Relaxed structures: V(110) on NaTaO3(001) (orthorhombic perovskite structure)

The metal film is strained to fit the substrate, and the learned potential PET-MAD placed it. DFT then relaxed the substrate's upper half and the film's two nearest planes, with the rest of the film rigid.

The interface (16 Na, 48 O, 16 Ta and 56 V atoms), relaxed in r2SCAN+rVV10:
136
Lattice="5.5038 7.7425 0 -5.5038 7.7425 0 0 0 29.1455" pbc="T T F"
O 1.671 3.806 5.5
O -3.833 7.81 5.5
O 1.671 7.81 5.5
O 1.671 11.549 5.5
Na -2.62 5.808 6.002
Na 2.884 5.808 6.002
O -0.208 5.808 6.092
O -0.208 13.551 6.092
Na -2.622 9.679 6.284
Na 2.881 9.679 6.284
O -0.23 1.937 6.453
Ta 0.219 3.908 6.546
Ta -5.285 7.707 6.546
Ta 0.219 7.707 6.546
O -0.23 9.679 6.453
Ta 0.219 11.651 6.546
O -1.691 4.049 7.518
O -1.692 7.566 7.518
O 3.812 7.566 7.518
O -1.692 11.791 7.518
O 1.047 4.083 8.182
O -4.457 7.533 8.182
O 1.047 7.533 8.182
O 1.047 11.825 8.182
O -2.891 9.679 8.829
O 2.613 9.679 8.829
Ta -2.607 3.856 9.145
Ta -2.607 7.759 9.145
Ta 2.897 7.759 9.145
Ta -2.607 11.598 9.145
Na 0.255 1.936 9.333
Na -0.009 5.808 9.321
Na 0.255 9.679 9.333
Na -0.009 13.55 9.321
O -2.695 5.807 9.508
O 2.808 5.807 9.508
O -1.162 3.581 10.346
O -1.162 8.032 10.346
O 4.342 8.032 10.346
O -1.162 11.324 10.346
O 1.629 3.642 10.801
O -3.882 7.972 10.789
O 1.605 7.965 10.803
O 1.629 11.37 10.789
O 0.076 5.812 11.581
O 0.011 13.546 11.579
Na 2.957 9.627 11.798
Na -2.554 9.653 11.827
Ta 0.083 3.874 11.912
Na -2.779 5.851 11.942
Na 2.774 5.851 11.91
Ta 0.049 7.744 11.95
Ta 0.106 11.611 11.929
Ta -5.397 7.742 11.964
O -0.065 1.945 12.219
O -0.062 9.686 12.236
O -1.46 4.229 13.165
O -1.5 7.437 13.178
O 4.044 7.513 13.177
O -1.406 11.845 13.238
O 1.175 4.108 13.538
O -4.283 7.457 13.534
O 1.263 11.932 13.495
O 1.181 7.547 13.561
O -2.854 9.642 14.084
O 2.701 9.723 14.081
Na -0.173 13.553 14.35
Na 0.115 1.94 14.419
Na -0.182 5.842 14.38
Na -0.003 9.627 14.466
Ta 2.729 3.84 14.629
Ta 2.802 11.533 14.614
Ta 2.737 7.791 14.672
Ta -2.76 7.834 14.77
O 2.903 5.823 14.912
O -2.68 5.773 15.255
O -0.891 7.814 15.786
O -0.992 3.576 15.869
O 4.288 8.43 15.906
O -1.494 10.696 15.971
V 2.521 5.797 16.876
V 1.561 13.15 16.957
V -0.243 1.959 17.147
V 0.277 4.554 17.116
V -1.755 6.452 17.062
V 0.642 7.452 17.085
V 4.987 7.067 17.175
V -1.346 9.145 17.19
V -3.27 10.759 17.198
V -0.837 11.995 17.234
V 2.819 8.622 17.276
V 1.091 10.34 17.25
V -2.253 3.594 17.371
V -3.706 8.126 17.4
V 2.41 4.501 19.247
V 0.448 6.106 19.237
V -0.371 0.591 19.276
V 0.045 3.379 19.279
V -1.906 5.064 19.272
V -3.872 6.677 19.291
V 2.753 7.189 19.253
V -1.509 7.796 19.302
V 0.798 8.89 19.306
V -1.129 10.604 19.32
V 1.213 11.708 19.297
V -0.752 13.349 19.282
V -3.474 9.481 19.353
V 3.145 9.99 19.373
V -0.159 2.006 21.416
V 2.2 3.112 21.416
V -2.124 3.665 21.416
V 0.235 4.771 21.416
V 2.593 5.877 21.416
V -1.731 6.43 21.416
V 4.952 6.983 21.416
V 0.628 7.536 21.416
V -3.697 8.089 21.416
V 2.986 8.642 21.416
V -1.338 9.195 21.416
V 1.021 10.301 21.416
V -0.945 11.96 21.416
V 1.414 13.066 21.416
V -0.355 0.623 23.52
V 0.038 3.388 23.52
V 2.397 4.494 23.52
V -1.928 5.047 23.52
V 0.431 6.153 23.52
V -3.893 6.706 23.52
V 2.79 7.259 23.52
V -1.534 7.812 23.52
V 0.824 8.919 23.52
V -3.5 9.472 23.52
V 3.183 10.025 23.52
V -1.141 10.578 23.52
V 1.217 11.684 23.52
V -0.748 13.343 23.52

The strained film alone (56 V atoms), relaxed in r2SCAN+rVV10:
56
Lattice="5.5038 7.7425 0 -5.5038 7.7425 0 0 0 29.1455" pbc="T T F"
V -0.275 2.043 17.229
V -1.985 3.613 17.23
V 0.42 4.751 17.232
V 2.702 5.872 17.238
V 0.492 7.529 17.249
V -3.866 8.107 17.233
V 2.797 8.663 17.239
V -1.523 9.254 17.224
V 0.977 10.326 17.213
V -3.251 10.826 17.218
V -0.768 11.915 17.221
V 1.575 13.063 17.244
V -1.698 6.432 17.25
V 4.906 6.979 17.251
V -0.414 0.627 19.285
V 0.067 3.387 19.295
V 2.454 4.489 19.285
V -1.867 5.039 19.28
V 0.452 6.151 19.27
V -3.894 6.707 19.268
V 2.761 7.265 19.274
V -1.584 7.821 19.276
V 0.76 8.927 19.283
V -3.546 9.477 19.293
V 3.158 10.023 19.291
V -1.14 10.583 19.295
V 1.263 11.681 19.291
V -0.702 13.336 19.272
V -0.159 2.006 21.416
V 2.2 3.112 21.416
V -2.124 3.665 21.416
V 0.235 4.771 21.416
V 2.593 5.877 21.416
V -1.731 6.43 21.416
V 4.952 6.983 21.416
V 0.628 7.536 21.416
V -3.697 8.089 21.416
V 2.986 8.642 21.416
V -1.338 9.195 21.416
V 1.021 10.301 21.416
V -0.945 11.96 21.416
V 1.414 13.066 21.416
V -0.355 0.623 23.52
V 0.038 3.388 23.52
V 2.397 4.494 23.52
V -1.928 5.047 23.52
V 0.431 6.153 23.52
V -3.893 6.706 23.52
V 2.79 7.259 23.52
V -1.534 7.812 23.52
V 0.824 8.919 23.52
V -3.5 9.472 23.52
V 3.183 10.025 23.52
V -1.141 10.578 23.52
V 1.217 11.684 23.52
V -0.748 13.343 23.52

The substrate's slab alone (16 Na, 48 O and 16 Ta atoms), relaxed in r2SCAN+rVV10:
80
Lattice="5.5038 7.7425 0 -5.5038 7.7425 0 0 0 29.1455" pbc="T T F"
O 1.671 3.806 5.5
O -3.833 7.81 5.5
O 1.671 7.81 5.5
O 1.671 11.549 5.5
Na -2.62 5.808 6.002
Na 2.884 5.808 6.002
O -0.208 5.808 6.092
O -0.208 13.551 6.092
Na -2.622 9.679 6.284
Na 2.881 9.679 6.284
O -0.23 1.937 6.453
Ta 0.219 3.908 6.546
Ta -5.285 7.707 6.546
Ta 0.219 7.707 6.546
O -0.23 9.679 6.453
Ta 0.219 11.651 6.546
O -1.691 4.049 7.518
O -1.692 7.566 7.518
O 3.812 7.566 7.518
O -1.692 11.791 7.518
O 1.047 4.083 8.182
O -4.457 7.533 8.182
O 1.047 7.533 8.182
O 1.047 11.825 8.182
O -2.891 9.679 8.829
O 2.613 9.679 8.829
Ta -2.607 3.856 9.145
Ta -2.607 7.759 9.145
Ta 2.897 7.759 9.145
Ta -2.607 11.598 9.145
Na 0.255 1.936 9.333
Na -0.009 5.808 9.321
Na 0.255 9.679 9.333
Na -0.009 13.55 9.321
O -2.695 5.807 9.508
O 2.808 5.807 9.508
O -1.162 3.581 10.346
O -1.162 8.032 10.346
O 4.342 8.032 10.346
O -1.162 11.324 10.346
O 1.609 3.636 10.83
O -3.895 7.978 10.83
O 1.609 7.978 10.83
O 1.609 11.378 10.83
O 0.004 5.806 11.639
O 0.004 13.549 11.639
Na -2.746 5.806 11.805
Na 2.757 5.806 11.805
Na -2.504 9.678 11.806
Na 3 9.678 11.806
Ta 0.134 3.861 12.004
Ta -5.369 7.751 12.004
Ta 0.135 7.751 12.004
Ta 0.134 11.603 12.004
O -0.132 1.935 12.289
O -0.132 9.677 12.289
O -1.725 4.06 12.96
O -1.725 7.552 12.96
O 3.779 7.552 12.96
O -1.725 11.802 12.96
O 1.031 4.051 13.641
O -4.473 7.561 13.641
O 1.031 7.561 13.641
O 1.031 11.793 13.641
Ta -2.555 3.904 14.597
Ta -2.555 7.708 14.597
Ta 2.949 7.708 14.597
Ta -2.555 11.646 14.597
O -3.009 9.677 14.695
O 2.494 9.677 14.695
Na 0.106 1.935 14.867
Na 0.106 9.677 14.867
O -2.974 5.806 15.042
O 2.53 5.806 15.042
Na 0.108 5.806 15.151
Na 0.108 13.548 15.151
O -1.109 3.802 15.649
O -1.109 7.81 15.649
O 4.395 7.81 15.649
O -1.109 11.545 15.649

The strained film alone (56 V atoms), relaxed in r2SCAN+rVV10:
56
Lattice="5.5038 7.7425 0 -5.5038 7.7425 0 0 0 29.1455" pbc="T T F"
V 0.042 2.026 17.906
V -1.924 3.685 17.906
V 0.435 4.791 17.906
V 2.794 5.897 17.906
V -1.53 6.45 17.906
V 0.828 7.556 17.906
V -3.496 8.109 17.906
V 3.187 8.662 17.906
V -1.137 9.215 17.906
V 1.221 10.321 17.906
V -3.103 10.874 17.906
V -0.744 11.98 17.906
V 1.614 13.086 17.906
V -0.351 14.745 17.906
V -0.155 0.643 19.937
V 0.238 3.409 19.937
V 2.597 4.515 19.937
V -1.727 5.068 19.937
V 0.631 6.174 19.937
V -3.693 6.727 19.937
V 2.99 7.28 19.937
V -1.334 7.833 19.937
V 1.025 8.939 19.937
V -3.3 9.492 19.937
V 3.383 10.045 19.937
V -0.941 10.598 19.937
V 1.418 11.704 19.937
V -0.548 13.363 19.937
V 0.042 2.027 22.07
V -1.924 3.686 22.07
V 0.435 4.792 22.07
V 2.794 5.898 22.07
V -1.53 6.451 22.07
V 0.828 7.557 22.07
V -3.496 8.11 22.07
V 3.187 8.663 22.07
V -1.137 9.216 22.07
V 1.222 10.322 22.07
V -3.103 10.875 22.07
V -0.744 11.981 22.07
V 1.615 13.087 22.07
V -0.351 14.746 22.07
V -0.154 0.644 24.174
V 0.239 3.409 24.174
V 2.598 4.515 24.174
V -1.727 5.068 24.174
V 0.632 6.174 24.174
V -3.693 6.727 24.174
V 2.991 7.28 24.174
V -1.334 7.833 24.174
V 1.025 8.939 24.174
V -3.299 9.493 24.174
V 3.384 10.046 24.174
V -0.941 10.599 24.174
V 1.418 11.705 24.174
V -0.547 13.364 24.174
